Relaxed surfaces of ThSiS4 (I-42d)

Miller indices refer to the conventional cell with roughly a = 8.8 Å, c = 7.5 Å. A slab's termination, or an adsorbate's site, needn't be the most stable one. Unless it was free, the lattice is the bulk crystal's, which may come from another functional.

A (100) slab (24 S, 6 Si and 6 Th atoms), relaxed in r2SCAN:
36
Lattice="7.464 0 0 0 8.7928 0 0 0 27.5346" pbc="T T F"
S 4.157 4.677 7.748
S 5.173 8.512 7.748
S 2.299 1.515 8.853
S 7.031 2.881 8.853
Si 3.772 0.001 9.261
Si 5.558 4.396 9.261
Th 7.339 0.027 9.46
Th 1.991 4.369 9.46
S 7 5.939 9.634
S 2.33 7.25 9.634
S 5.004 0.449 10.968
S 4.326 3.948 10.968
S 0.484 0.451 12.22
S 1.382 3.945 12.22
S 6.12 5.961 13.298
S 3.21 7.228 13.298
Si 1.866 0 13.767
Th 5.567 0 13.767
Si 0 4.396 13.767
Th 3.763 4.396 13.767
S 3.21 1.565 14.236
S 6.12 2.832 14.236
S 1.382 4.848 15.314
S 0.484 8.341 15.314
S 4.326 4.845 16.567
S 5.004 8.344 16.567
S 2.33 1.542 17.901
S 7 2.854 17.901
Th 1.991 4.424 18.075
Th 7.339 8.765 18.075
Si 3.772 -0.001 18.274
Si 5.558 4.397 18.274
S 7.031 5.912 18.682
S 2.299 7.277 18.682
S 5.173 0.281 19.787
S 4.157 4.116 19.787

A (310) slab (32 S, 8 Si and 8 Th atoms), relaxed in r2SCAN with the first 24 atoms held:
48
Lattice="7.464 0 0 -3.732 13.9027 0 0 0 28.3135" pbc="T T F"
S 0.5 4.085 11.709
Si 0 8.342 11.935
Th 3.732 8.342 11.935
S 0.5 12.598 12.162
S -1.366 6.997 12.837
S 3.232 5.788 13.24
Si 1.866 4.171 13.326
Th 5.598 4.171 13.326
S 1.366 9.243 13.28
S 3.232 2.554 13.411
S -2.366 13.001 13.371
S 6.098 1.345 13.814
S 4.232 9.646 14.489
Si 0 0 14.716
Th 3.732 0 14.716
S 0.5 4.256 14.942
S 2.366 12.558 15.618
S -0.5 11.349 16.021
S 1.366 0.902 16.061
Si -1.866 9.732 16.106
Th 1.866 9.732 16.106
S 5.098 4.659 16.152
S -0.5 8.115 16.192
S 2.366 6.906 16.595
S 5.198 2.115 7.732
S 2.163 3.996 8.218
S 0.39 12.216 8.879
Si 3.708 2.812 9.052
Th -0.042 2.681 9.324
S 2.42 1.354 10.026
S 6.943 0.105 10.317
Si 1.759 12.412 10.428
S 5.033 3.83 10.466
S 3.269 10.881 10.522
S 1.402 7.545 10.575
Th -1.785 12.511 10.602
S -1.404 9.616 10.949
S 4.312 1.306 17.23
Th -0.089 5.545 17.439
Si 3.826 5.666 17.562
S 4.199 9.941 17.669
S 2.355 4.386 18.518
Th 1.886 1.583 18.739
S -0.53 3.122 18.935
S 5.19 6.474 18.905
Si 5.611 1.383 18.975
S 3.389 13.83 19.202
S 4.082 1.426 20.443

A (110) slab (16 S, 4 Si and 4 Th atoms), relaxed in r2SCAN:
24
Lattice="7.2515 0 0 -3.4102 6.3997 0 0 0 27.762" pbc="T T F"
S 3.251 4.192 7.815
S 0.062 2.572 8.299
Si 1.9 3.21 9.117
Th 7.248 0.003 9.409
S 2.567 1.269 9.873
S 1.869 4.731 10.671
S -1.679 4.749 10.905
S 6.08 1.309 11.604
Th 3.62 0.002 12.286
Si 5.528 3.214 12.37
S 3.606 2.758 13.111
S -0.342 3.991 13.762
S 1.363 0.791 14
S 1.901 5.958 14.651
Si 7.233 0.014 15.392
Th 1.915 3.202 15.476
S 4.375 4.509 16.158
S 0.026 1.549 16.857
S 3.574 1.531 17.091
S 0.862 4.469 17.889
Th 5.543 3.203 18.353
Si 3.605 0.01 18.645
S -1.644 5.772 19.463
S 4.956 0.993 19.947
